Relaxed structures from a DFT study of Si at the coincidence interface of Rh(111) with N-terminated WC-type TaN(0001)

They can include metastable forms and reference structures, such as a clean host or a free molecule. Learned potentials proposed many of the starting structures, and made any amorphous part.

A periodic cell (N52Rh95SiTa39), relaxed in r2SCAN with the first 42 atoms held:
187
Lattice="10.7495 0 0 -5.3747 9.3093 0 -5.3747 3.1031 22.7178" pbc="T T T"
Ta 5.364 3.093 19.242
Ta -2.479 3.802 19.221
Ta 3.282 5.258 19.212
Ta -4.564 5.951 19.209
Ta -1.654 6.655 19.212
Ta 1.223 7.398 19.221
Ta -6.622 8.13 19.209
Ta -3.706 8.823 19.209
Ta -0.821 9.541 19.242
Ta -8.687 10.27 19.242
Ta -5.771 10.991 19.212
Ta -2.888 11.704 19.221
Ta 0.41 4.532 19.253
N -2.947 5.473 20.343
N 2.905 6.968 20.343
N -4.964 7.635 20.312
N -4.101 10.463 20.343
N -0.821 3.292 20.441
N 2.099 4.085 20.441
N -5.826 4.811 20.35
N -0.047 6.218 20.441
N -2.087 8.3 20.35
N 0.832 9.041 20.45
N -6.979 9.793 20.35
N -1.27 11.221 20.45
N -9.081 11.952 20.45
Rh 0.444 7.637 22.11
Rh -7.671 12.317 22.11
Rh -2.291 12.259 22.11
Rh 1.814 5.198 22.228
Rh -6.22 5.251 22.236
Rh -3.533 5.37 22.234
Rh -0.868 5.414 22.228
Rh -7.641 7.527 22.234
Rh -2.272 7.739 22.236
Rh -9.038 9.901 22.182
Rh -6.401 9.914 22.236
Rh -3.719 10.006 22.234
Rh -0.965 10.03 22.182
Rh -10.265 12.283 22.182
Rh -5.089 12.293 22.228
Rh -4.964 7.635 22.28
Rh 0.444 1.428 1.692
Rh 3.119 1.443 1.678
Rh 5.785 1.43 1.704
Rh 8.49 1.415 1.688
Rh -0.922 3.743 1.706
Rh 7.129 3.731 1.678
Rh 1.76 3.773 1.706
Rh 4.444 3.779 1.688
Rh -2.296 6.055 1.692
Rh 0.392 6.08 1.706
Rh 3.081 6.113 1.691
Rh 5.769 6.073 1.656
Rh -3.604 8.403 1.657
Rh -0.954 8.402 1.688
Rh 1.731 8.422 1.678
Rh 4.439 8.43 1.657
Rh -0.938 0.649 3.864
Rh 1.755 0.649 3.872
Rh 4.439 0.658 3.881
Rh 7.126 0.651 3.88
Rh -2.284 2.978 3.878
Rh 0.412 2.975 3.888
Rh 3.104 2.978 3.879
Rh 5.788 2.982 3.881
Rh -3.627 5.311 3.872
Rh -0.941 5.31 3.888
Rh 1.758 5.315 3.887
Rh 4.447 5.308 3.864
Rh -4.964 7.636 3.86
Rh -2.279 7.642 3.865
Rh 0.41 7.644 3.878
Rh 3.102 7.64 3.871
Rh -0.935 2.209 6.069
Rh 1.763 2.204 6.076
Rh 4.441 2.201 6.098
Rh 7.122 2.209 6.098
Rh -2.287 4.527 6.077
Rh 0.409 4.534 6.068
Rh 3.095 4.533 6.068
Rh 5.773 4.527 6.073
Rh -3.627 6.853 6.054
Rh -0.933 6.861 6.068
Rh 1.75 6.872 6.076
Rh 4.436 6.87 6.053
Rh -4.957 9.19 6.053
Rh -2.268 9.184 6.072
Rh 0.414 9.193 6.098
Rh 3.096 9.201 6.072
Rh 0.369 1.426 8.242
Rh -2.265 6.123 8.242
Rh 3.12 6.057 8.242
Rh 3.082 1.409 8.288
Rh 5.783 1.432 8.282
Rh 8.442 1.446 8.276
Rh 1.745 3.717 8.262
Rh 4.442 3.728 8.277
Rh -0.969 3.786 8.262
Rh 7.113 3.784 8.288
Rh 0.449 6.103 8.262
Rh 5.783 6.107 8.255
Rh -3.64 8.404 8.254
Rh -0.91 8.432 8.277
Rh 1.78 8.414 8.287
Rh 4.456 8.404 8.254
Rh 0.277 2.978 10.416
Rh 1.824 5.2 10.414
Rh 4.493 5.273 10.414
Rh -3.584 5.433 10.423
Rh -0.875 5.43 10.416
Rh 3.186 7.544 10.425
Rh -2.277 7.704 10.413
Rh -6.369 9.937 10.414
Rh -3.751 9.937 10.422
Rh 5.814 2.996 10.495
Si -4.965 7.638 10.471
Rh 1.747 9.931 10.494
Rh -0.964 9.987 10.494
Rh 3.012 2.906 10.554
Rh -2.306 3.093 10.556
Rh 0.517 7.607 10.554
N 4.122 1.916 12.195
N 7.037 2.626 12.195
N -0.83 3.283 12.218
N 2.112 4.083 12.218
N -0.052 6.23 12.218
N 0.819 9.055 12.195
N 4.953 4.827 12.296
N -2.962 5.486 12.315
N 2.921 6.975 12.315
N -4.965 7.635 12.266
N -2.116 8.319 12.297
N -6.982 9.761 12.297
N -4.104 10.445 12.315
Ta 2.487 2.393 13.428
Ta 5.366 3.101 13.411
Ta -2.481 3.803 13.428
Ta 0.41 4.532 13.393
Ta 3.283 5.259 13.431
Ta -1.656 6.657 13.431
Ta 1.224 7.401 13.428
Ta -0.829 9.54 13.411
Ta 2.067 10.265 13.411
Ta -5.771 10.99 13.431
Ta -4.564 5.954 13.465
Ta -6.622 8.13 13.465
Ta -3.708 8.823 13.465
N -3.724 2.615 14.901
N -0.82 3.338 14.91
N 2.059 4.065 14.91
N 4.952 4.761 14.926
N -2.897 5.464 14.931
N -0.01 6.194 14.91
N 2.87 6.93 14.931
N -4.965 7.636 14.928
N -2.059 8.352 14.926
N 0.816 9.071 14.902
N -7.038 9.794 14.926
N -4.119 10.512 14.932
N -1.238 11.22 14.902
Ta 2.483 2.389 16.326
Ta 5.371 3.097 16.326
Ta -2.482 3.809 16.326
Ta 0.41 4.532 16.324
Ta 3.296 5.252 16.325
Ta -4.554 5.956 16.327
Ta -1.656 6.672 16.325
Ta 1.23 7.399 16.326
Ta -6.624 8.119 16.328
Ta -3.716 8.83 16.327
Ta -0.828 9.546 16.326
Ta 2.061 10.262 16.326
Ta -5.785 10.982 16.325
N -0.82 3.337 17.74
N 2.06 4.064 17.74
N 4.951 4.763 17.728
N -2.9 5.466 17.722
N -0.009 6.194 17.74
N 2.874 6.931 17.722
N -4.964 7.635 17.715
N -2.06 8.348 17.728
N -7.034 9.794 17.728
N -4.118 10.508 17.722
N -3.724 2.615 17.751
N 0.817 9.071 17.75
N -1.237 11.22 17.75

A periodic cell (N52Rh95SiTa39), relaxed in r2SCAN with the first 42 atoms held:
187
Lattice="10.7495 0 0 -5.3747 9.3093 0 -5.3747 3.1031 22.7178" pbc="T T T"
Ta 5.364 3.093 19.242
Ta -2.479 3.802 19.221
Ta 3.282 5.258 19.212
Ta -4.564 5.951 19.209
Ta -1.654 6.655 19.212
Ta 1.223 7.398 19.221
Ta -6.622 8.13 19.209
Ta -3.706 8.823 19.209
Ta -0.821 9.541 19.242
Ta -8.687 10.27 19.242
Ta -5.771 10.991 19.212
Ta -2.888 11.704 19.221
Ta 0.41 4.532 19.253
N -2.947 5.473 20.343
N 2.905 6.968 20.343
N -4.964 7.635 20.312
N -4.101 10.463 20.343
N -0.821 3.292 20.441
N 2.099 4.085 20.441
N -5.826 4.811 20.35
N -0.047 6.218 20.441
N -2.087 8.3 20.35
N 0.832 9.041 20.45
N -6.979 9.793 20.35
N -1.27 11.221 20.45
N -9.081 11.952 20.45
Rh 0.444 7.637 22.11
Rh -7.671 12.317 22.11
Rh -2.291 12.259 22.11
Rh 1.814 5.198 22.228
Rh -6.22 5.251 22.236
Rh -3.533 5.37 22.234
Rh -0.868 5.414 22.228
Rh -7.641 7.527 22.234
Rh -2.272 7.739 22.236
Rh -9.038 9.901 22.182
Rh -6.401 9.914 22.236
Rh -3.719 10.006 22.234
Rh -0.965 10.03 22.182
Rh -10.265 12.283 22.182
Rh -5.089 12.293 22.228
Rh -4.964 7.635 22.28
Rh 0.456 1.417 1.691
Rh 3.128 1.435 1.675
Rh 5.795 1.419 1.695
Rh 8.503 1.406 1.685
Rh -0.911 3.734 1.705
Rh 7.142 3.72 1.676
Rh 1.769 3.765 1.704
Rh 4.453 3.772 1.686
Rh -2.283 6.045 1.693
Rh 0.404 6.073 1.707
Rh 3.092 6.105 1.69
Rh 5.781 6.062 1.656
Rh -3.591 8.394 1.656
Rh -0.945 8.394 1.695
Rh 1.741 8.412 1.677
Rh 4.451 8.42 1.658
Rh -0.919 0.631 3.866
Rh 1.775 0.631 3.872
Rh 4.464 0.643 3.878
Rh 7.144 0.636 3.869
Rh -2.265 2.959 3.878
Rh 0.43 2.958 3.886
Rh 3.121 2.961 3.874
Rh 5.807 2.963 3.867
Rh -3.608 5.292 3.871
Rh -0.92 5.292 3.886
Rh 1.778 5.297 3.884
Rh 4.468 5.291 3.867
Rh -4.944 7.62 3.854
Rh -2.259 7.624 3.872
Rh 0.436 7.626 3.886
Rh 3.123 7.625 3.87
Rh -3.589 6.833 6.047
Rh 4.469 6.843 6.048
Rh -0.909 2.186 6.067
Rh 1.789 2.182 6.074
Rh 4.467 2.177 6.084
Rh 7.144 2.185 6.09
Rh -2.258 4.502 6.072
Rh 0.436 4.512 6.066
Rh 3.122 4.503 6.063
Rh 5.794 4.504 6.074
Rh -0.902 6.841 6.065
Rh 1.78 6.847 6.074
Rh -4.928 9.167 6.058
Rh -2.241 9.163 6.077
Rh 0.441 9.17 6.1
Rh 3.124 9.176 6.076
Rh 3.144 6.039 8.221
Rh -2.22 6.096 8.234
Rh -3.59 8.38 8.243
Rh 4.467 8.381 8.238
Rh 0.404 1.392 8.255
Rh 3.119 1.385 8.278
Rh 5.808 1.417 8.272
Rh 8.467 1.42 8.281
Rh 1.774 3.689 8.252
Rh 4.462 3.744 8.328
Rh -0.93 3.761 8.266
Rh 7.153 3.754 8.268
Rh 5.806 6.049 8.251
Rh 0.492 6.076 8.264
Rh -0.874 8.402 8.286
Rh 1.805 8.385 8.291
Rh 0.331 2.952 10.416
Rh 1.935 5.131 10.41
Si 4.63 5.221 10.448
Rh -3.519 5.344 10.383
Rh -0.802 5.378 10.416
Rh -4.929 7.591 10.378
Rh -2.228 7.659 10.438
Rh -6.365 9.898 10.417
Rh 3.083 2.846 10.526
Rh 5.833 3.015 10.476
Rh 3.243 7.427 10.452
Rh -3.684 9.927 10.454
Rh -0.91 9.948 10.477
Rh 1.764 9.905 10.489
Rh -2.263 3.06 10.562
Rh 0.574 7.56 10.561
N 4.11 1.939 12.186
N 7.025 2.643 12.193
N -0.848 3.287 12.216
N 2.099 4.127 12.243
N 4.858 4.906 12.228
N -0.062 6.238 12.217
N 0.812 9.062 12.187
N -2.994 5.49 12.311
N 2.892 6.943 12.332
N -4.972 7.622 12.349
N -2.103 8.328 12.293
N -6.997 9.793 12.294
N -4.115 10.475 12.31
Ta 2.478 2.417 13.427
Ta 5.351 3.126 13.4
Ta -2.497 3.813 13.424
Ta 0.392 4.536 13.393
Ta -1.672 6.666 13.43
Ta 1.205 7.413 13.431
Ta -6.639 8.149 13.437
Ta -3.72 8.834 13.447
Ta -0.836 9.563 13.408
Ta 2.047 10.279 13.408
Ta -5.781 10.997 13.443
Ta 3.261 5.268 13.485
Ta -4.578 5.962 13.47
N -3.738 2.623 14.896
N -0.834 3.345 14.912
N 2.039 4.064 14.926
N 4.94 4.768 14.917
N -2.906 5.476 14.932
N -0.023 6.204 14.911
N 2.858 6.943 14.94
N -4.973 7.646 14.941
N -2.069 8.362 14.923
N 0.807 9.083 14.9
N -7.045 9.798 14.924
N -4.13 10.517 14.931
N -1.245 11.233 14.895
Ta 2.474 2.393 16.327
Ta 5.364 3.103 16.322
Ta -2.491 3.815 16.325
Ta 0.399 4.537 16.327
Ta 3.287 5.257 16.334
Ta -4.561 5.963 16.328
Ta -1.664 6.68 16.324
Ta 1.221 7.406 16.328
Ta -6.631 8.125 16.328
Ta -3.724 8.836 16.327
Ta -0.835 9.554 16.324
Ta 2.053 10.269 16.325
Ta -5.794 10.986 16.326
N -3.73 2.619 17.749
N -0.826 3.341 17.74
N 2.053 4.066 17.742
N 4.947 4.765 17.729
N -2.905 5.47 17.721
N -0.014 6.198 17.74
N 2.869 6.937 17.724
N -4.969 7.639 17.716
N -2.064 8.353 17.727
N 0.812 9.075 17.75
N -7.04 9.797 17.727
N -4.123 10.511 17.722
N -1.241 11.224 17.75

A periodic cell (N52Rh95SiTa39), relaxed in r2SCAN with the first 42 atoms held:
187
Lattice="10.7495 0 0 -5.3747 9.3093 0 -5.3747 3.1031 22.7178" pbc="T T T"
Ta 5.364 3.093 19.242
Ta -2.479 3.802 19.221
Ta 3.282 5.258 19.212
Ta -4.564 5.951 19.209
Ta -1.654 6.655 19.212
Ta 1.223 7.398 19.221
Ta -6.622 8.13 19.209
Ta -3.706 8.823 19.209
Ta -0.821 9.541 19.242
Ta -8.687 10.27 19.242
Ta -5.771 10.991 19.212
Ta -2.888 11.704 19.221
Ta 0.41 4.532 19.253
N -2.947 5.473 20.343
N 2.905 6.968 20.343
N -4.964 7.635 20.312
N -4.101 10.463 20.343
N -0.821 3.292 20.441
N 2.099 4.085 20.441
N -5.826 4.811 20.35
N -0.047 6.218 20.441
N -2.087 8.3 20.35
N 0.832 9.041 20.45
N -6.979 9.793 20.35
N -1.27 11.221 20.45
N -9.081 11.952 20.45
Rh 0.444 7.637 22.11
Rh -7.671 12.317 22.11
Rh -2.291 12.259 22.11
Rh 1.814 5.198 22.228
Rh -6.22 5.251 22.236
Rh -3.533 5.37 22.234
Rh -0.868 5.414 22.228
Rh -7.641 7.527 22.234
Rh -2.272 7.739 22.236
Rh -9.038 9.901 22.182
Rh -6.401 9.914 22.236
Rh -3.719 10.006 22.234
Rh -0.965 10.03 22.182
Rh -10.265 12.283 22.182
Rh -5.089 12.293 22.228
Rh -4.964 7.635 22.28
Rh 0.437 1.417 1.694
Rh 3.11 1.439 1.683
Rh 5.774 1.421 1.696
Rh 8.483 1.407 1.685
Rh -0.928 3.735 1.705
Rh 7.122 3.723 1.676
Rh 1.751 3.764 1.705
Rh 4.433 3.772 1.686
Rh -2.304 6.046 1.692
Rh 0.382 6.072 1.704
Rh 3.07 6.106 1.691
Rh 5.761 6.064 1.657
Rh -3.613 8.394 1.659
Rh -0.965 8.395 1.686
Rh 1.72 8.413 1.675
Rh 4.429 8.421 1.656
Rh -0.953 0.635 3.861
Rh 1.737 0.628 3.883
Rh 4.426 0.64 3.877
Rh 7.108 0.641 3.864
Rh -2.298 2.962 3.877
Rh 0.397 2.959 3.886
Rh 3.088 2.963 3.883
Rh 5.772 2.964 3.867
Rh -3.642 5.294 3.875
Rh -0.956 5.294 3.886
Rh 1.742 5.301 3.886
Rh 4.433 5.292 3.863
Rh -4.98 7.619 3.856
Rh -2.295 7.625 3.867
Rh 0.395 7.628 3.875
Rh 3.086 7.625 3.873
Rh 4.406 6.84 6.049
Rh -0.954 2.19 6.068
Rh 1.738 2.18 6.082
Rh 4.418 2.178 6.095
Rh 7.101 2.188 6.091
Rh -2.304 4.507 6.076
Rh 0.392 4.512 6.068
Rh 3.072 4.5 6.06
Rh 5.749 4.504 6.074
Rh -3.649 6.83 6.057
Rh -0.95 6.84 6.067
Rh 1.731 6.848 6.076
Rh -4.982 9.166 6.054
Rh -2.291 9.161 6.077
Rh 0.39 9.171 6.084
Rh 3.073 9.182 6.06
Rh 0.42 6.068 8.25
Rh 5.759 6.063 8.234
Rh -3.655 8.392 8.242
Rh 4.401 8.381 8.222
Rh 0.341 1.388 8.257
Rh 3.057 1.388 8.293
Rh 5.755 1.405 8.266
Rh 8.416 1.427 8.271
Rh 1.715 3.68 8.255
Rh 4.404 3.709 8.276
Rh -0.988 3.759 8.268
Rh 7.083 3.756 8.283
Rh -2.29 6.105 8.253
Rh 3.085 6.063 8.286
Rh -0.926 8.407 8.283
Rh 1.754 8.386 8.28
Rh 0.221 2.916 10.448
Rh 1.759 5.134 10.397
Rh 4.463 5.239 10.417
Rh -3.609 5.381 10.441
Rh -0.9 5.404 10.421
Rh -5.07 7.597 10.379
Rh -2.295 7.693 10.418
Rh -6.458 9.862 10.399
Rh 5.782 2.942 10.492
Rh -2.358 3.051 10.533
Si 3.107 7.397 10.459
Rh 0.612 7.534 10.537
Rh -3.764 9.923 10.453
Rh 1.715 9.903 10.487
Rh -0.967 9.952 10.48
Rh 2.995 2.883 10.552
N 4.138 1.926 12.189
N 7.057 2.642 12.199
N -0.799 3.294 12.233
N 2.134 4.109 12.215
N -0.026 6.254 12.213
N 2.971 7.065 12.244
N 0.841 9.07 12.198
N 4.944 4.832 12.299
N -2.931 5.486 12.304
N -2.076 8.327 12.286
N -6.947 9.77 12.321
N -4.095 10.483 12.315
N -4.992 7.66 12.352
Ta 2.507 2.417 13.431
Ta 5.379 3.113 13.412
Ta -2.46 3.81 13.429
Ta 0.43 4.555 13.391
Ta 3.301 5.28 13.436
Ta -4.545 5.968 13.44
Ta -1.64 6.669 13.432
Ta 1.244 7.415 13.421
Ta -3.689 8.832 13.436
Ta -0.807 9.558 13.408
Ta 2.082 10.282 13.41
Ta -5.757 11.007 13.447
Ta -6.607 8.15 13.508
N -3.713 2.626 14.903
N -0.808 3.352 14.916
N 2.074 4.076 14.909
N 4.963 4.772 14.922
N -2.887 5.477 14.928
N 0.002 6.207 14.907
N 2.885 6.938 14.92
N -4.944 7.644 14.948
N -2.051 8.36 14.92
N 0.829 9.081 14.9
N -7.028 9.814 14.941
N -4.106 10.522 14.933
N -1.225 11.23 14.9
Ta 2.492 2.397 16.326
Ta 5.38 3.105 16.326
Ta -2.474 3.818 16.326
Ta 0.419 4.542 16.325
Ta 3.306 5.259 16.323
Ta -4.543 5.965 16.327
Ta -1.648 6.681 16.323
Ta 1.238 7.406 16.322
Ta -6.613 8.127 16.336
Ta -3.706 8.838 16.327
Ta -0.819 9.554 16.325
Ta 2.069 10.272 16.329
Ta -5.776 10.992 16.33
N -0.814 3.345 17.741
N 2.065 4.069 17.739
N 4.956 4.768 17.727
N -2.894 5.472 17.721
N -0.003 6.2 17.739
N 2.878 6.935 17.722
N -4.956 7.639 17.717
N -2.054 8.353 17.727
N 0.821 9.075 17.75
N -7.03 9.8 17.732
N -4.111 10.513 17.723
N -3.719 2.62 17.751
N -1.232 11.224 17.75

A periodic cell (N52Rh95SiTa39), relaxed in r2SCAN with the first 42 atoms held:
187
Lattice="10.7495 0 0 -5.3747 9.3093 0 -5.3747 3.1031 22.7178" pbc="T T T"
Ta 5.364 3.093 19.242
Ta -2.479 3.802 19.221
Ta 3.282 5.258 19.212
Ta -4.564 5.951 19.209
Ta -1.654 6.655 19.212
Ta 1.223 7.398 19.221
Ta -6.622 8.13 19.209
Ta -3.706 8.823 19.209
Ta -0.821 9.541 19.242
Ta -8.687 10.27 19.242
Ta -5.771 10.991 19.212
Ta -2.888 11.704 19.221
Ta 0.41 4.532 19.253
N -2.947 5.473 20.343
N 2.905 6.968 20.343
N -4.964 7.635 20.312
N -4.101 10.463 20.343
N -0.821 3.292 20.441
N 2.099 4.085 20.441
N -5.826 4.811 20.35
N -0.047 6.218 20.441
N -2.087 8.3 20.35
N 0.832 9.041 20.45
N -6.979 9.793 20.35
N -1.27 11.221 20.45
N -9.081 11.952 20.45
Rh 0.444 7.637 22.11
Rh -7.671 12.317 22.11
Rh -2.291 12.259 22.11
Rh 1.814 5.198 22.228
Rh -6.22 5.251 22.236
Rh -3.533 5.37 22.234
Rh -0.868 5.414 22.228
Rh -7.641 7.527 22.234
Rh -2.272 7.739 22.236
Rh -9.038 9.901 22.182
Rh -6.401 9.914 22.236
Rh -3.719 10.006 22.234
Rh -0.965 10.03 22.182
Rh -10.265 12.283 22.182
Rh -5.089 12.293 22.228
Rh -4.964 7.635 22.28
Rh -3.614 8.412 1.646
Rh 0.435 1.436 1.688
Rh 5.777 1.438 1.686
Rh 8.484 1.424 1.678
Rh 3.109 1.453 1.665
Rh -0.932 3.749 1.698
Rh 7.12 3.739 1.67
Rh 1.752 3.78 1.696
Rh 4.434 3.788 1.68
Rh -2.307 6.061 1.683
Rh 0.382 6.085 1.696
Rh 3.074 6.12 1.684
Rh 5.76 6.081 1.653
Rh -0.965 8.406 1.675
Rh 1.723 8.428 1.666
Rh 4.432 8.438 1.651
Rh 1.734 0.665 3.849
Rh 4.426 0.674 3.85
Rh 7.107 0.67 3.85
Rh -4.976 7.65 3.849
Rh -2.297 7.655 3.847
Rh -0.954 0.67 3.852
Rh -2.306 2.996 3.871
Rh 0.391 2.988 3.876
Rh 3.091 2.99 3.868
Rh 5.773 2.993 3.861
Rh -3.642 5.323 3.865
Rh -0.96 5.324 3.874
Rh 1.746 5.321 3.865
Rh 4.438 5.32 3.857
Rh 0.394 7.656 3.856
Rh 3.092 7.652 3.852
Rh 0.389 4.532 6.024
Rh 3.08 4.547 6.046
Rh -3.646 6.879 6.04
Rh -0.954 6.875 6.041
Rh 1.741 6.881 6.018
Rh 4.42 6.887 6.042
Rh -4.988 9.219 6.04
Rh -2.318 9.217 6.011
Rh 0.39 9.212 6.048
Rh 3.095 9.232 6.016
Rh -0.961 2.235 6.064
Rh 1.736 2.224 6.059
Rh 4.419 2.215 6.08
Rh 7.1 2.225 6.087
Rh 5.759 4.544 6.071
Rh -2.306 4.551 6.077
Rh 1.708 3.737 8.235
Rh 0.437 6.087 8.182
Rh 3.121 6.067 8.213
Rh 5.782 6.108 8.236
Rh 1.782 8.43 8.179
Rh 4.412 8.441 8.226
Rh -3.662 8.458 8.212
Rh -0.964 8.474 8.202
Rh 3.042 1.446 8.264
Rh 5.762 1.447 8.262
Rh 0.325 1.466 8.255
Rh 8.411 1.466 8.277
Rh 4.42 3.734 8.274
Rh -0.991 3.824 8.268
Rh 7.103 3.795 8.287
Rh -2.28 6.146 8.251
Si 0.407 7.725 9.968
Rh 0.237 3.104 10.435
Rh 1.832 5.239 10.357
Rh 4.488 5.263 10.424
Rh -3.557 5.412 10.428
Rh 3.065 7.527 10.412
Rh -5 7.668 10.377
Rh -2.335 7.808 10.379
Rh -6.467 9.962 10.422
Rh -3.777 10.021 10.42
Rh 2.973 2.962 10.545
Rh 5.805 2.955 10.48
Rh -2.338 3.079 10.546
Rh -1.03 10.027 10.493
Rh -0.741 5.78 10.565
Rh 1.572 9.718 10.563
N 4.14 1.898 12.204
N 7.051 2.62 12.195
N -0.825 3.281 12.22
N 2.114 4.071 12.228
N 4.951 4.806 12.291
N -2.909 5.467 12.297
N 0.017 6.196 12.345
N 2.862 6.966 12.318
N -4.955 7.632 12.341
N -2.091 8.29 12.311
N 0.875 9.037 12.315
N -6.993 9.776 12.31
N -4.1 10.451 12.317
Ta 2.507 2.385 13.433
Ta 5.381 3.09 13.417
Ta -2.475 3.792 13.431
Ta 0.426 4.495 13.428
Ta 3.298 5.252 13.439
Ta -4.547 5.937 13.443
Ta -1.64 6.643 13.448
Ta -6.616 8.109 13.44
Ta -0.815 9.532 13.425
Ta 2.068 10.266 13.437
Ta -5.76 10.977 13.436
Ta 1.228 7.385 13.498
Ta -3.693 8.815 13.454
N -3.72 2.612 14.913
N -0.815 3.322 14.92
N 2.072 4.05 14.92
N 4.964 4.756 14.925
N -2.889 5.458 14.932
N 2.894 6.914 14.941
N -4.957 7.624 14.938
N -2.056 8.343 14.936
N 0.817 9.072 14.941
N -7.027 9.78 14.931
N -4.111 10.5 14.933
N -1.231 11.212 14.908
N -0.004 6.177 14.954
Ta 2.489 2.381 16.33
Ta 5.377 3.092 16.33
Ta -2.478 3.802 16.33
Ta 0.415 4.522 16.34
Ta 3.307 5.243 16.33
Ta -4.547 5.951 16.327
Ta -1.652 6.665 16.336
Ta 1.236 7.391 16.346
Ta -6.615 8.11 16.329
Ta -3.712 8.823 16.33
Ta -0.824 9.542 16.337
Ta 2.067 10.256 16.338
Ta -5.779 10.971 16.329
N -0.818 3.332 17.743
N 2.065 4.058 17.744
N 4.956 4.76 17.73
N -2.897 5.461 17.724
N -0.006 6.188 17.749
N 2.881 6.926 17.727
N -4.96 7.63 17.716
N -2.058 8.345 17.732
N -7.029 9.789 17.731
N -4.115 10.503 17.724
N -3.721 2.612 17.754
N 0.82 9.068 17.758
N -1.234 11.217 17.754
